Relaxed structures: Im-3m Ta(110) on F-43m GaAs(110)

6 cells of Ta(110) on 2 of GaAs(110), with [1-1-1] along [001]; the film is strained by −1.0% and −1.0% in the plane and +1.1% along its normal. The learned potential PET-MAD placed the film on the substrate, for up to three pairs of terminations. DFT then relaxed up to 6 Å on each side of the interface, with the rest of the substrate held and the rest of the film rigid, and the same atoms of each slab alone.

The interface (As24Ga24Ta30), relaxed in r2SCAN+rVV10:
78
Lattice="0 5.6497 0 -7.9899 0 0 0 0 48" pbc="T T F"
As -4.003 1.229 7.103
As -0.008 1.229 7.103
Ga -6 2.421 7.772
Ga -2.005 2.421 7.772
Ga -3.996 0.015 9.256
Ga -0.001 0.015 9.256
As -5.995 4.246 9.356
As -2 4.246 9.356
As -3.996 1.387 11.322
As -0.001 1.387 11.322
Ga -5.992 2.811 11.354
Ga -1.998 2.811 11.354
Ga -3.995 0 13.336
Ga 0 0 13.336
As -5.992 4.237 13.336
As -1.998 4.237 13.336
As -3.995 1.412 15.333
As 0 1.412 15.333
Ga -5.992 2.825 15.333
Ga -1.998 2.825 15.333
Ga -3.995 0 17.331
Ga 0 0 17.331
As -5.992 4.237 17.331
As -1.998 4.237 17.331
As -3.995 1.412 19.328
As 0 1.412 19.328
Ga -5.992 2.825 19.328
Ga -1.998 2.825 19.328
Ga -3.995 0 21.326
Ga 0 0 21.326
As -5.992 4.237 21.326
As -1.998 4.237 21.326
As -3.995 1.412 23.323
As 0 1.412 23.323
Ga -5.992 2.825 23.323
Ga -1.998 2.825 23.323
As -2.013 4.273 25.276
Ga -4.008 5.646 25.307
Ga -0.004 5.598 25.259
As -5.997 4.208 25.39
As -0.065 1.329 27.225
As -3.928 1.487 27.233
Ga -1.902 2.908 27.264
Ga -6.043 2.696 27.363
Ga -3.525 0.616 29.418
Ga -0.733 0.688 29.465
As -1.269 3.879 29.571
As -6.12 2.993 29.783
Ta -4.981 1.132 31.628
Ta -7.657 1.933 31.576
Ta -2.327 2.787 31.621
Ta -7.539 4.794 31.555
Ta -2.308 5.642 31.583
Ta -4.841 3.981 31.664
Ta -0.948 1.009 33.949
Ta -0.937 3.833 33.935
Ta -6.269 0.082 33.957
Ta -3.612 1.958 33.973
Ta -6.277 2.908 33.968
Ta -3.595 4.777 33.983
Ta -2.267 0.065 36.288
Ta -4.931 1.007 36.288
Ta -7.594 1.948 36.288
Ta -2.267 2.89 36.288
Ta -4.931 3.832 36.288
Ta -7.594 4.773 36.288
Ta -6.263 0.066 38.671
Ta -0.936 1.007 38.671
Ta -3.599 1.949 38.671
Ta -6.263 2.891 38.671
Ta -0.936 3.832 38.671
Ta -3.599 4.774 38.671
Ta -2.268 0.063 40.904
Ta -4.931 1.004 40.904
Ta -7.595 1.946 40.904
Ta -2.268 2.888 40.904
Ta -4.931 3.829 40.904
Ta -7.595 4.771 40.904

The strained slab of Im-3m Ta(110) alone (Ta30), relaxed in r2SCAN+rVV10:
30
Lattice="0 5.6497 0 -7.9899 0 0 0 0 22.4" pbc="T T F"
Ta -2.289 0.067 6.614
Ta -4.952 1.008 6.614
Ta -7.616 1.95 6.614
Ta -2.289 2.892 6.614
Ta -4.952 3.833 6.614
Ta -7.615 4.775 6.614
Ta -6.284 0.066 8.868
Ta -0.957 1.008 8.868
Ta -3.62 1.95 8.867
Ta -6.284 2.891 8.867
Ta -0.957 3.833 8.867
Ta -3.621 4.775 8.868
Ta -2.289 0.066 11.202
Ta -4.952 1.008 11.202
Ta -7.615 1.949 11.202
Ta -2.289 2.891 11.202
Ta -4.952 3.833 11.202
Ta -7.615 4.774 11.202
Ta -6.284 0.067 13.585
Ta -0.957 1.008 13.585
Ta -3.621 1.95 13.585
Ta -6.284 2.892 13.585
Ta -0.957 3.833 13.585
Ta -3.621 4.775 13.585
Ta -2.289 0.064 15.818
Ta -4.953 1.005 15.818
Ta -7.616 1.947 15.818
Ta -2.289 2.889 15.818
Ta -4.953 3.83 15.818
Ta -7.616 4.772 15.818
